Relaxed surfaces of Ca2Cu2Zn15 (R-3m)

Miller indices refer to the conventional cell with roughly a = 8.9 Å, c = 12.9 Å. A slab's termination, or an adsorbate's site, needn't be the most stable one. Unless it was free, the lattice is the bulk crystal's, which may come from another functional.

A (10-11) slab (8 Ca, 8 Cu and 60 Zn atoms), relaxed in PBEsol:
76
Lattice="6.6606 0 0 1.6252 13.2216 0 0 0 28.1632" pbc="T T F"
Zn 1.093 6.887 7.835
Zn 2.071 4.791 8.515
Ca 5.506 4.856 8.533
Zn 5.83 8.17 8.467
Ca 6.295 11.492 8.534
Zn 5.139 1.404 8.599
Zn 2.855 11.607 8.563
Zn 1.713 9.174 8.68
Zn 2.532 0.519 8.816
Zn 3.355 7.21 8.803
Zn 0.805 2.321 8.903
Zn 3.272 2.894 9.676
Zn 4.146 9.575 9.743
Cu 8.253 13.217 10.189
Cu 7.419 6.526 10.406
Zn 3.304 5.456 10.749
Zn 6.662 9.212 10.733
Zn 5.766 2.669 10.821
Zn 1.237 3.987 10.834
Zn 4.966 7.335 10.777
Zn 2.061 10.62 10.796
Zn 4.156 12.043 10.814
Zn 4.101 0.766 10.859
Cu 1.621 1.432 11.425
Cu 2.471 8.081 11.351
Zn 5.77 5.109 11.831
Zn 6.621 11.741 11.771
Zn 5.773 0.928 12.719
Zn 1.627 5.598 12.737
Zn 6.57 7.543 12.721
Zn 2.437 12.23 12.705
Ca 3.604 3.183 13.006
Ca 4.418 9.809 13.003
Zn 7.009 3.264 13.108
Zn 4.093 6.566 13.062
Zn 7.814 9.878 13.062
Zn 4.912 13.161 13.113
Zn 1.209 1.064 14.102
Zn 2.041 7.703 14.061
Zn 5.818 2.201 15.101
Zn 2.902 5.504 15.055
Zn 6.624 8.828 15.05
Zn 3.722 12.11 15.102
Ca 6.307 5.584 15.158
Ca 7.118 12.18 15.16
Zn 3.341 1.224 15.442
Zn 1.623 3.17 15.426
Zn 4.138 7.84 15.444
Zn 2.439 9.759 15.459
Zn 4.141 3.658 16.333
Zn 4.915 10.247 16.392
Cu 1.629 7.335 16.738
Cu 0.779 0.686 16.813
Zn 2.013 4.78 17.33
Zn 4.145 6.098 17.342
Zn 5.81 8.001 17.304
Zn 7.38 9.946 17.349
Zn 4.945 1.432 17.387
Zn 6.607 3.311 17.415
Zn 2.814 11.369 17.367
Zn 4.874 12.777 17.43
Cu 2.491 2.241 17.757
Cu 3.283 8.772 17.974
Zn 7.39 12.413 18.421
Zn 6.639 5.874 18.487
Zn 2.445 6.447 19.26
Zn 7.379 8.249 19.347
Zn 6.556 1.557 19.36
Zn 3.163 12.815 19.483
Ca 4.405 3.911 19.63
Zn 1.18 3.976 19.648
Zn 4.772 7.364 19.564
Zn 2.021 10.381 19.6
Ca 5.241 10.497 19.63
Zn 4.081 0.597 19.696
Zn 2.157 1.881 20.328

A (11-20) slab (6 Ca, 6 Cu and 45 Zn atoms), relaxed in PBEsol with the first 19 atoms held:
57
Lattice="6.6606 0 0 1.6252 9.8443 0 0 0 26.9795" pbc="T T F"
Zn 4.965 1.427 11.923
Zn 3.321 8.417 11.923
Zn 0.813 4.922 12.497
Zn 0.406 2.461 12.85
Zn 4.995 3.967 12.838
Zn 3.291 5.878 12.838
Zn 1.219 7.383 12.85
Zn 2.478 0.956 12.862
Zn 5.807 8.889 12.862
Zn 0 0 13.203
Zn 2.508 3.495 13.777
Zn 5.777 6.349 13.777
Zn 1.274 1.492 15.056
Ca 4.672 1.594 15.056
Cu 6.649 3.943 15.056
Zn 4.143 4.922 15.056
Cu 1.637 5.901 15.056
Ca 3.614 8.25 15.056
Zn 7.012 8.352 15.056
Zn 2.756 3.306 7.831
Zn 5.53 6.538 7.831
Zn 2.363 0.862 8.444
Zn 5.089 4.107 8.441
Zn 3.197 5.737 8.441
Zn 5.923 8.982 8.444
Zn 0 0 8.503
Zn 0.46 2.444 8.461
Zn 7.826 7.4 8.461
Zn 0.813 4.922 8.713
Zn 4.756 1.621 8.923
Zn 3.53 8.224 8.923
Zn 3.33 0 10.624
Zn 6.198 3.394 10.636
Zn 2.087 6.451 10.636
Ca 2.803 3.336 10.723
Ca 5.483 6.508 10.723
Cu 0.823 0.982 10.791
Cu 7.462 8.863 10.791
Zn 2.48 3.566 16.348
Zn 5.806 6.278 16.348
Zn 0 0 16.842
Zn 7.003 2.494 17.138
Zn 1.283 7.35 17.138
Zn 2.547 1.026 17.262
Zn 5.739 8.818 17.262
Zn 4.936 3.939 17.376
Zn 3.349 5.905 17.376
Zn 0.813 4.922 17.713
Zn 5.026 1.415 18.423
Zn 3.26 8.429 18.423
Cu 0.852 0.954 19.146
Cu 7.433 8.89 19.146
Ca 2.789 3.328 19.535
Zn 6.338 3.292 19.536
Ca 5.497 6.516 19.535
Zn 1.947 6.553 19.536
Zn 3.33 0 19.553

A (11-23) slab (8 Ca, 8 Cu and 60 Zn atoms), relaxed in PBEsol with the first 27 atoms held:
76
Lattice="6.6606 0 0 -0.8126 14.1247 0 0 0 27.8149" pbc="T T F"
Zn 1.666 3.439 12.247
Zn 4.574 10.508 12.23
Ca 1.176 10.544 12.326
Ca 3.859 1.16 12.413
Zn 2.518 5.852 12.37
Zn 5.442 12.914 12.37
Zn 0.461 1.195 12.509
Zn 3.37 8.264 12.492
Zn 5.848 3.453 13.261
Cu 5.024 6.193 13.287
Zn 0.883 7.549 13.261
Zn 3.34 12.406 13.661
Zn 0.853 13.45 13.777
Zn 5.442 8.778 13.907
Zn 3.37 4.105 14.038
Zn 0.883 5.15 14.153
Cu 5.859 11.362 14.528
Zn 3.34 10.007 14.553
Zn 5.035 14.102 14.553
Zn 4.574 2.235 15.306
Zn 0.853 9.291 15.323
Ca 1.176 2.271 15.402
Zn 5.442 4.641 15.445
Zn 1.705 11.703 15.445
Ca 3.047 7.011 15.489
Zn -0.351 7.047 15.584
Zn 2.557 14.116 15.568
Zn 1.358 1.472 7.81
Zn 5.496 0.695 7.907
Zn 6.194 3.071 7.897
Zn 4.195 12.453 8.595
Cu -0.066 13.351 8.627
Zn 3.157 0.021 8.953
Ca 1.909 4.738 9.197
Zn 5.278 4.847 9.222
Zn 1.72 11.629 9.211
Zn 4.104 2.384 9.333
Zn -0.363 7.066 9.269
Ca 3.819 9.361 9.322
Zn 0.549 9.42 9.437
Zn 5.887 11.501 10.139
Zn 1.755 1.776 10.28
Cu 5.914 0.345 10.367
Zn 4.145 6.586 10.586
Zn 6.235 2.9 10.735
Zn 1.658 7.545 10.685
Zn 3.346 12.484 11.029
Zn 0.895 13.414 11.049
Zn 4.136 4.145 11.435
Cu 0.033 5.471 11.494
Zn 5.832 8.261 11.477
Zn 5.036 9.286 16.347
Cu 4.184 12.095 16.306
Zn 0.075 13.399 16.361
Zn 3.289 4.166 16.784
Zn 0.856 5.093 16.877
Zn 5.467 0.554 17.08
Zn 2.554 9.987 17.139
Zn 0.067 10.958 17.223
Zn 3.288 1.693 17.542
Cu 5.749 3.114 17.48
Zn 5.028 5.969 17.532
Zn 0.931 1.039 18.494
Zn 3.648 8.189 18.495
Zn 4.574 10.515 18.546
Ca 0.359 8.205 18.559
Zn 5.6 12.725 18.572
Ca 2.301 12.816 18.61
Zn 2.456 5.94 18.73
Zn 1.797 3.408 18.868
Cu 4.214 4.174 19.236
Zn -0.008 5.141 19.368
Zn 5.484 0.357 19.92
Zn 6.145 2.732 19.93
Zn 3.614 1.915 20.015
Zn 4.642 6.517 20.015

A (01-11) slab (10 Ca, 10 Cu and 75 Zn atoms), relaxed in PBEsol with the first 28 atoms held:
95
Lattice="8.8262 0 0 -4.4131 14.9663 0 0 0 25.8677" pbc="T T F"
Zn -1.28 5.904 11.081
Zn 1.28 5.904 11.081
Cu 0 12.163 11.449
Zn 4.413 12.756 11.786
Zn 0 7.917 11.891
Zn 4.413 3.079 11.996
Cu 0 3.672 12.333
Zn -1.28 9.93 12.701
Zn 1.28 9.93 12.701
Zn 2.218 2.118 12.899
Zn 6.608 2.118 12.899
Zn 2.559 4.772 12.986
Zn 6.267 4.772 12.986
Ca 4.413 9.709 12.955
Zn -2.207 12.255 12.986
Zn 2.207 12.255 12.986
Ca 0 14.802 13.017
Zn 2.218 7.427 13.074
Zn 6.608 7.427 13.074
Zn -3.133 14.581 13.271
Zn 3.133 14.581 13.271
Cu 0 5.873 13.64
Zn 4.413 6.466 13.977
Zn 0 1.627 14.082
Zn 0 11.755 14.187
Cu 4.413 12.348 14.523
Zn 1.28 3.64 14.892
Zn 7.546 3.64 14.892
Zn 0.001 1.006 7.883
Zn 4.413 5.42 7.919
Cu 4.414 1.204 8.371
Zn 2.202 2.44 8.396
Zn 6.625 2.44 8.397
Zn 3.064 7.522 8.379
Zn 5.762 7.521 8.378
Ca 0 7.3 8.497
Zn -2.016 9.803 8.539
Zn 2.017 9.805 8.539
Zn -2.202 14.815 8.492
Zn 2.204 14.813 8.492
Ca 4.415 12.525 8.606
Zn 0 3.756 8.737
Zn 2.142 5.071 8.703
Zn 6.683 5.069 8.702
Zn 1.275 12.151 8.949
Zn -1.268 12.145 8.953
Cu 4.414 3.444 9.375
Zn 4.413 9.356 9.676
Zn 0 14.134 9.776
Cu 0.002 9.964 10.171
Zn 3.108 1.246 10.608
Zn 5.718 1.246 10.61
Zn -2.198 8.417 10.71
Zn 2.201 8.416 10.71
Ca 0.001 1.06 10.816
Zn 2.065 3.554 10.756
Zn 6.762 3.554 10.756
Zn -2.655 11.03 10.763
Zn 2.652 11.031 10.764
Ca 4.413 6.119 10.904
Zn -2.253 13.737 10.875
Zn 2.253 13.738 10.878
Ca 4.413 3.412 15.089
Zn -2.162 10.772 15.098
Zn 2.161 10.769 15.094
Zn 2.199 1.112 15.243
Zn 6.627 1.112 15.243
Zn 2.091 5.978 15.218
Zn 6.733 5.978 15.218
Ca -0.001 8.482 15.161
Zn -1.763 13.47 15.21
Zn 1.769 13.468 15.212
Zn 3.1 8.311 15.341
Zn 5.726 8.312 15.341
Cu 4.413 14.551 15.813
Zn 4.414 10.357 16.213
Zn 4.415 0.179 16.306
Cu 4.412 6.07 16.585
Zn 0 5.672 16.972
Zn 3.132 12.346 17.033
Zn -3.152 12.365 17.017
Zn 2.438 4.479 17.3
Zn 6.389 4.476 17.3
Ca -0.005 11.975 17.363
Zn -2.408 14.725 17.43
Zn 2.411 14.719 17.431
Zn 3.094 2.071 17.537
Zn 5.736 2.068 17.537
Ca 0.001 2.314 17.469
Zn -2.2 9.66 17.466
Zn 2.201 9.666 17.467
Zn 2.193 7.073 17.556
Zn 6.633 7.071 17.555
Cu 4.413 8.295 17.59
Zn 0.001 8.486 18.082

A (21-34) slab (10 Ca, 10 Cu and 75 Zn atoms), relaxed in PBEsol with the first 39 atoms held:
95
Lattice="6.6606 0 0 -1.6252 20.2118 0 0 0 27.4478" pbc="T T F"
Zn 1.705 4.795 11.574
Zn 0.853 2.392 11.82
Zn 0.041 12.518 11.809
Zn 2.527 11.469 11.854
Zn 0.071 6.608 12.198
Ca 3.047 0.164 12.332
Zn 6.309 0.214 12.421
Cu 4.211 5.272 12.43
Zn 4.223 13.282 12.477
Zn 4.629 7.921 12.649
Zn 3.817 18.026 12.649
Zn 5.035 2.559 12.821
Cu 5.047 10.569 12.869
Zn 2.949 15.627 12.878
Ca -0.449 15.677 12.967
Zn 2.527 9.233 13.101
Zn 0.071 4.372 13.444
Zn 2.557 3.323 13.49
Zn 1.744 13.449 13.478
Zn 0.893 11.046 13.724
Zn 0.041 8.643 13.97
Zn 1.714 17.72 14.003
Zn -0.772 18.77 13.958
Zn -0.742 12.859 14.347
Ca 2.234 6.416 14.481
Zn 5.497 6.465 14.57
Cu 3.399 11.523 14.579
Zn 3.41 19.533 14.627
Zn 4.629 4.066 14.799
Zn 3.817 14.172 14.799
Zn 3.761 1.667 15.027
Zn 4.223 8.811 14.971
Cu 4.234 16.821 15.018
Ca 0.363 1.717 15.116
Zn 1.714 15.485 15.25
Zn 1.744 9.574 15.639
Zn -0.742 10.624 15.594
Zn 0.932 19.701 15.627
Zn 0.08 17.298 15.873
Zn 0.255 0.059 7.748
Zn 5.114 1.837 7.788
Zn 2.932 19.484 7.943
Ca 1.199 3.133 8.584
Zn 4.893 4.181 8.738
Cu 4.876 18.053 8.84
Zn 0.577 18.801 8.896
Zn 2.5 17.185 8.981
Zn 3.242 0.902 9.332
Zn 2.915 5.516 9.387
Zn 0.459 6.012 9.601
Zn 0.03 16.364 9.682
Zn 0.89 0.439 10.138
Ca 2.17 14.123 10.211
Zn 4.878 6.791 10.312
Zn -1.113 14.173 10.311
Zn 5.412 1.673 10.415
Zn 4.688 11.716 10.504
Cu 3.446 19.295 10.458
Zn 4.226 16.363 10.593
Zn 3.425 3.158 10.819
Ca 0.3 9.418 10.777
Zn 3.757 9.437 10.763
Cu 5.932 4.192 10.973
Zn 2.5 7.228 11.301
Zn -0.734 18.332 11.251
Zn 1.695 17.382 11.403
Zn 0.055 4.727 16.129
Zn 2.479 3.801 16.18
Zn -0.746 14.837 16.158
Zn 5.122 19.1 16.513
Cu 2.583 17.923 16.553
Zn 4.218 5.696 16.652
Ca 1.444 12.611 16.66
Zn 4.65 12.634 16.682
Cu 4.956 2.861 17.033
Zn 3.767 10.366 16.965
Zn 4.671 0.279 17.055
Zn 3.458 14.982 17.163
Zn 2.487 1.473 17.307
Zn 2.862 8.042 17.273
Ca -0.446 8.064 17.308
Zn 1.654 5.853 17.837
Zn 0.981 15.779 17.773
Zn 5.178 16.753 17.794
Zn 0.157 0.967 18.376
Zn 1.006 3.372 18.376
Cu 3.415 4.166 18.596
Zn 5.852 5.149 18.574
Zn 4.092 18.802 18.825
Ca 0.705 18.887 18.83
Zn 2.905 16.7 18.865
Zn 3.842 6.606 19.022
Zn 5.352 2.856 19.511
Zn 2.829 2.043 19.719
Zn 4.708 0.501 19.892

A (0001) slab (6 Ca, 6 Cu and 45 Zn atoms), relaxed in PBEsol with the first 19 atoms held:
57
Lattice="8.8262 0 0 -4.4131 7.6437 0 0 0 26.6683" pbc="T T F"
Ca 0 5.096 11.799
Zn 2.559 0 11.86
Zn 6.267 0 11.86
Zn -1.28 2.217 11.86
Zn 1.28 2.217 11.86
Ca 4.413 2.548 11.921
Zn -3.133 5.427 11.86
Zn 3.133 5.427 11.86
Cu 0 0 13.14
Zn 4.413 0.014 13.822
Zn 2.218 3.815 13.822
Zn 6.608 3.815 13.822
Zn 0 2.548 14.004
Zn -2.207 6.37 14.004
Zn 2.207 6.37 14.004
Zn 2.218 1.281 14.187
Zn 6.608 1.281 14.187
Zn 4.413 5.082 14.187
Cu 0 5.096 14.869
Ca 0 0 7.455
Zn 3.176 0.369 7.519
Zn 5.65 0.369 7.519
Zn 1.907 2.566 7.519
Zn 6.919 2.566 7.519
Zn 3.144 4.709 7.519
Zn 5.682 4.709 7.519
Ca 0 5.096 7.539
Cu 4.413 2.548 8.806
Zn 0 2.57 9.485
Zn -2.188 6.359 9.485
Zn 2.188 6.359 9.485
Zn 2.221 1.282 9.722
Zn 6.606 1.282 9.722
Zn 4.413 5.08 9.722
Zn -2.194 3.829 9.922
Zn 2.194 3.829 9.922
Zn 0 7.629 9.922
Cu 0 0 10.559
Ca 4.413 2.548 16.025
Zn -1.286 2.906 16.149
Zn 1.286 2.906 16.149
Zn -2.539 5.077 16.149
Zn 2.539 5.077 16.149
Zn -1.253 7.304 16.149
Zn 1.253 7.304 16.149
Ca 0 0 16.313
Cu 0 5.096 17.599
Zn 2.252 1.3 18.27
Zn 6.574 1.3 18.27
Zn 4.413 5.043 18.27
Zn 0 2.553 18.398
Zn -2.202 6.367 18.398
Zn 2.202 6.367 18.398
Zn 4.413 0.022 18.452
Zn 2.226 3.811 18.452
Zn 6.601 3.811 18.452
Cu 4.413 2.548 18.831

A (12-32) slab (8 Ca, 8 Cu and 60 Zn atoms), relaxed in PBEsol with the first 30 atoms held:
76
Lattice="9.9775 0 0 1.0849 11.004 0 0 0 25.3931" pbc="T T F"
Zn 6.074 9.517 10.741
Zn 3.579 9.234 10.952
Zn 8.568 9.234 10.952
Zn 1.085 8.951 11.162
Ca 3.74 1.327 11.416
Zn 7.206 5.3 11.505
Zn 9.383 6.859 11.456
Zn 9.716 4.337 11.744
Cu 4.973 7.074 11.745
Zn 4.727 4.318 11.758
Zn 8.845 0.112 11.927
Zn 0.542 1.962 12.269
Zn 2.217 3.813 12.612
Cu 7.174 7.855 12.794
Zn 2.431 10.592 12.795
Zn 7.42 10.611 12.781
Zn 4.942 9.629 13.034
Ca 7.323 2.598 13.123
Zn 2.765 8.07 13.083
Zn 1.085 5.978 13.376
Zn 3.579 5.694 13.587
Zn 8.568 5.694 13.587
Zn 6.074 5.411 13.798
Zn 2.217 1.76 14.141
Zn 4.394 3.319 14.092
Ca 9.813 8.791 14.051
Zn 4.727 0.797 14.379
Zn 9.716 0.778 14.393
Cu 9.962 3.534 14.381
Zn 4.942 7.576 14.562
Zn 6.305 6.413 7.526
Zn 3.856 5.626 7.671
Zn 1.492 6.671 7.728
Zn 1.752 4.101 7.848
Cu 5.896 3.912 7.866
Ca 7.372 9.669 7.863
Zn 7.497 1.792 8.136
Zn 10.033 1.792 8.185
Zn 2.516 1.679 8.346
Zn 5.043 1.457 8.429
Ca 8.773 4.859 8.658
Zn 4.595 7.952 8.826
Zn 2.085 9.174 8.769
Zn 4.485 10.463 8.839
Zn 9.769 7.985 9.01
Zn 3.846 3.611 9.338
Cu 9.925 10.683 9.263
Zn 5.406 5.611 9.759
Zn 7.239 7.354 9.883
Cu 1.124 0.369 10.151
Zn 1.368 3.142 10.178
Zn 6.351 3.119 10.191
Zn 6.658 0.594 10.407
Zn 8.8 2.189 10.388
Ca 2.353 6.156 10.495
Zn 6.702 9.381 14.834
Zn 7.289 0.284 15.244
Zn 2.377 7.107 15.33
Cu 2.26 4.228 15.395
Zn 7.233 7.004 15.489
Zn 7.697 4.528 15.749
Ca 3.434 10.169 15.814
Zn 6.039 2.462 16.056
Zn 8.54 2.254 16.237
Zn 1.065 1.977 16.427
Zn 3.595 2.129 16.391
Cu 5.23 0.022 16.697
Ca 4.813 5.227 16.737
Zn 9.319 6.609 16.704
Zn 10.033 4.241 16.773
Zn 8.366 9.126 16.822
Zn 10.461 10.872 16.76
Zn 0.983 8.491 17.084
Zn 5.735 8.56 17.108
Zn 1.743 5.882 17.387
Zn 3.429 7.758 17.625

A (10-11) slab (4 Ca, 4 Cu and 30 Zn atoms), relaxed in PBEsol with the first 13 atoms held:
38
Lattice="6.6606 0 0 -0.8126 6.6108 0 0 0 27.1671" pbc="T T F"
Zn 0.883 0.927 11.705
Zn 5.035 5.621 11.705
Ca 3.047 3.197 12.021
Zn -0.351 3.273 12.089
Zn 2.557 6.56 12.089
Zn 5.442 1.078 13.085
Zn 0.853 2.207 14.082
Zn 3.761 5.495 14.082
Ca 0.363 5.571 14.15
Zn 3.34 1.229 14.466
Zn 5.035 3.146 14.466
Zn 2.557 3.63 15.357
Cu 5.859 0.709 15.718
Ca 1.191 4.838 7.547
Zn 1.513 1.41 7.583
Zn 4.633 4.938 7.583
Zn 4.193 0.506 7.841
Zn 5.857 2.388 7.841
Zn 3.411 2.874 8.677
Cu -0.78 6.582 9.145
Zn 2.547 0.743 9.826
Zn 0.892 2.664 9.811
Zn 5.421 3.992 9.826
Zn 3.313 5.4 9.811
Cu 5.05 1.425 10.404
Zn 0.843 5.146 10.789
Zn 1.688 1.4 16.363
Zn 0.086 3.321 16.405
Zn 4.664 4.765 16.363
Zn 2.562 6.121 16.405
Cu 4.179 2.196 16.801
Zn 0.088 5.814 17.443
Zn 0.113 1.591 18.364
Zn 4.283 6.305 18.364
Zn 2.6 0.652 18.669
Ca 2.271 3.883 18.66
Zn 5.518 3.951 18.669
Zn 4.523 1.891 19.407

A (11-23) slab (8 Ca, 8 Cu and 60 Zn atoms), relaxed in PBEsol with the first 29 atoms held:
76
Lattice="6.6606 0 0 -0.8126 14.1247 0 0 0 27.3229" pbc="T T F"
Zn 0.883 5.15 11.478
Zn 3.34 10.007 11.878
Cu 5.859 11.362 11.852
Zn 5.035 14.102 11.878
Zn 4.574 2.235 12.63
Zn 0.853 9.291 12.647
Ca 1.176 2.271 12.726
Zn 5.442 4.641 12.77
Ca 3.047 7.011 12.813
Zn 1.705 11.703 12.77
Zn -0.351 7.047 12.909
Zn 2.557 14.116 12.892
Zn 5.035 9.304 13.661
Cu 4.211 12.045 13.687
Zn 0.071 13.4 13.661
Zn 3.34 4.133 14.061
Zn 0.853 5.177 14.177
Zn 5.442 0.505 14.307
Zn 2.557 9.957 14.438
Zn 0.071 11.001 14.553
Cu 5.859 3.089 14.928
Zn 3.34 1.734 14.953
Zn 5.035 5.83 14.953
Zn 0.853 1.018 15.723
Zn 3.761 8.087 15.706
Zn 1.705 3.431 15.845
Ca 0.363 8.122 15.802
Zn 4.629 10.493 15.845
Ca 2.234 12.863 15.889
Zn 5.605 11.689 7.555
Cu 6.046 0.136 7.836
Zn 5.328 9.12 7.923
Zn 6.098 2.642 8.109
Zn 3.284 12.67 8.194
Zn 4.703 6.687 8.282
Zn 0.449 7.436 8.276
Zn 0.897 13.332 8.283
Zn 4.214 4.255 8.869
Cu -0.065 5.086 8.908
Zn 2.352 5.923 9.355
Zn 1.721 3.454 9.495
Ca 1.115 10.526 9.52
Zn 4.293 10.596 9.59
Zn 0.643 1.19 9.748
Ca 3.832 1.178 9.677
Zn 3.32 8.234 9.734
Zn 5.483 12.835 9.833
Zn 5.874 3.334 10.64
Cu 5.135 6.164 10.729
Zn 0.967 7.618 10.7
Zn 3.286 12.451 10.987
Zn 5.444 8.76 11.071
Zn 0.883 13.45 11.094
Zn 3.353 4.177 11.355
Zn 2.579 5.831 16.009
Zn 5.483 12.91 16.013
Zn 5.058 1.046 16.74
Cu 4.186 3.788 16.707
Zn 0.039 5.081 16.684
Zn 0.099 10.983 17.097
Zn 2.589 9.954 17.231
Zn 2.568 1.694 17.543
Zn 4.62 6.415 17.532
Zn 0.102 2.678 17.655
Cu 5.025 8.983 17.927
Zn 2.522 7.545 18.084
Zn 4.22 11.751 18.149
Zn 0.099 6.803 18.743
Zn 2.97 13.939 18.752
Zn 4.588 2.271 18.937
Ca 2.282 4.532 18.944
Zn 0.792 9.149 18.856
Ca -0.383 14.002 18.883
Zn 5.574 4.531 18.952
Zn 1.765 11.719 18.959
Zn -0.626 10.969 19.585

A (11-20) slab (6 Ca, 6 Cu and 45 Zn atoms), relaxed in PBEsol with the first 21 atoms held:
57
Lattice="6.6606 0 0 1.6252 9.8443 0 0 0 28.2593" pbc="T T F"
Zn 2.508 3.495 11.923
Zn 5.777 6.349 11.923
Zn 0 0 12.497
Zn 2.478 0.956 12.838
Zn 0.406 2.461 12.85
Zn 1.219 7.383 12.85
Zn 5.807 8.889 12.838
Zn 4.995 3.967 12.862
Zn 3.291 5.878 12.862
Zn 0.813 4.922 13.203
Zn 4.965 1.427 13.777
Zn 3.321 8.417 13.777
Zn 3.33 0 15.056
Cu 0.824 0.979 15.056
Ca 2.801 3.328 15.056
Zn 6.199 3.43 15.056
Zn 2.086 6.414 15.056
Ca 5.485 6.516 15.056
Cu 7.462 8.865 15.056
Zn 4.965 1.427 16.336
Zn 3.321 8.417 16.336
Zn 4.802 1.458 7.781
Zn 0.476 2.371 8.36
Zn 2.88 3.163 8.398
Zn 3.36 5.763 8.442
Zn 2.447 0.65 8.464
Zn 5.241 3.967 8.472
Zn 1.01 4.809 8.498
Zn 1.437 7.306 8.526
Zn 5.915 8.841 8.473
Zn 1.668 9.769 8.718
Zn 5.799 6.365 9.245
Zn 1.286 1.511 10.628
Zn 4.129 4.872 10.631
Ca 3.644 8.229 10.6
Ca 4.664 1.579 10.692
Zn 7.068 8.319 10.664
Cu 6.645 3.943 10.761
Cu 1.644 5.877 10.799
Zn 0.83 4.927 16.882
Zn 0.444 2.444 17.188
Zn 4.999 4.002 17.233
Zn 7.824 7.414 17.167
Zn 2.484 0.916 17.349
Zn 3.34 5.942 17.29
Zn 5.775 8.883 17.364
Zn 6.656 0.015 17.701
Zn 2.649 3.425 18.033
Zn 5.799 6.334 18.423
Cu 6.556 4.007 19.22
Cu 1.624 5.936 19.215
Zn 1.188 1.632 19.544
Ca 4.676 1.621 19.548
Zn 7.108 8.245 19.536
Ca 3.591 8.26 19.543
Zn 4.115 4.913 19.638
Zn 1.985 3.838 20.464

A (10-10) slab (10 Ca, 10 Cu and 75 Zn atoms), relaxed in PBEsol:
95
Lattice="8.8262 0 0 0 12.8671 0 0 0 27.7732" pbc="T T F"
Zn 6.484 2.127 7.636
Zn 6.298 6.41 7.652
Zn 2.454 10.8 7.679
Zn 7.399 4.31 8.524
Zn 1.318 12.838 8.526
Zn 7.536 12.809 8.523
Zn 2.046 8.565 8.641
Ca 4.429 0.049 8.735
Ca 4.289 4.25 8.667
Zn 0.021 6.846 8.664
Zn 6.776 8.68 8.662
Zn 0.002 10.463 8.736
Zn 0.024 2.127 8.882
Cu 4.489 7.376 9.028
Cu 4.344 9.804 9.048
Zn 0.923 4.379 9.318
Zn 2.241 1.99 9.942
Zn 2.224 6.434 9.858
Zn 6.564 10.881 9.881
Zn 6.833 6.444 10.147
Zn 6.679 1.926 10.168
Zn 2.171 10.882 10.201
Zn 3.129 8.53 11.091
Zn 5.747 8.568 11.085
Zn 4.405 2.364 11.195
Zn 6.41 4.253 11.181
Zn 2.531 4.325 11.268
Zn 4.457 6.18 11.274
Ca 0.041 8.652 11.289
Cu 0.002 3.001 11.44
Zn 4.441 10.711 11.428
Ca 0.001 12.787 11.357
Cu 0.018 5.555 11.471
Zn 3.156 0.012 11.658
Zn 5.706 12.862 11.651
Zn 6.7 10.543 12.539
Zn 2.215 2.153 12.551
Zn 2.232 6.61 12.561
Zn 6.613 6.617 12.643
Zn 6.532 2.178 12.685
Zn 2.229 10.509 12.687
Zn 7.574 4.285 13.544
Zn 1.324 4.3 13.558
Ca 4.449 4.369 13.819
Zn 1.894 0 13.887
Zn 6.94 0 13.887
Cu 4.396 1.282 13.855
Zn 0.01 1.941 13.892
Zn 0.034 6.434 13.887
Zn 0.01 10.926 13.881
Cu 4.396 11.585 13.919
Ca 4.449 8.498 13.954
Zn 1.324 8.567 14.215
Zn 7.574 8.582 14.23
Zn 2.229 2.358 15.086
Zn 6.613 6.25 15.13
Zn 6.532 10.689 15.088
Zn 6.7 2.324 15.234
Zn 2.232 6.257 15.212
Zn 2.215 10.714 15.223
Zn 5.706 0.005 16.122
Zn 3.156 12.855 16.116
Zn 4.441 2.156 16.345
Cu 0.018 7.312 16.302
Cu 0.002 9.866 16.333
Ca 0.001 0.08 16.416
Ca 0.041 4.215 16.485
Zn 4.457 6.687 16.499
Zn 2.531 8.542 16.506
Zn 6.41 8.614 16.592
Zn 4.405 10.503 16.579
Zn 3.129 4.338 16.682
Zn 5.747 4.3 16.688
Zn 2.171 1.985 17.572
Zn 6.833 6.423 17.626
Zn 6.679 10.941 17.605
Zn 2.241 10.877 17.831
Zn 6.564 1.986 17.892
Zn 2.224 6.433 17.916
Zn 0.923 8.488 18.455
Cu 4.344 3.063 18.725
Cu 4.489 5.491 18.745
Zn 0.024 10.74 18.891
Zn 0.002 2.405 19.038
Ca 4.429 12.818 19.038
Zn 6.776 4.187 19.111
Zn 2.046 4.302 19.132
Zn 0.021 6.021 19.11
Ca 4.289 8.617 19.106
Zn 1.318 0.029 19.247
Zn 7.536 0.058 19.25
Zn 7.399 8.557 19.249
Zn 2.454 2.067 20.095
Zn 6.298 6.458 20.121
Zn 6.484 10.74 20.137
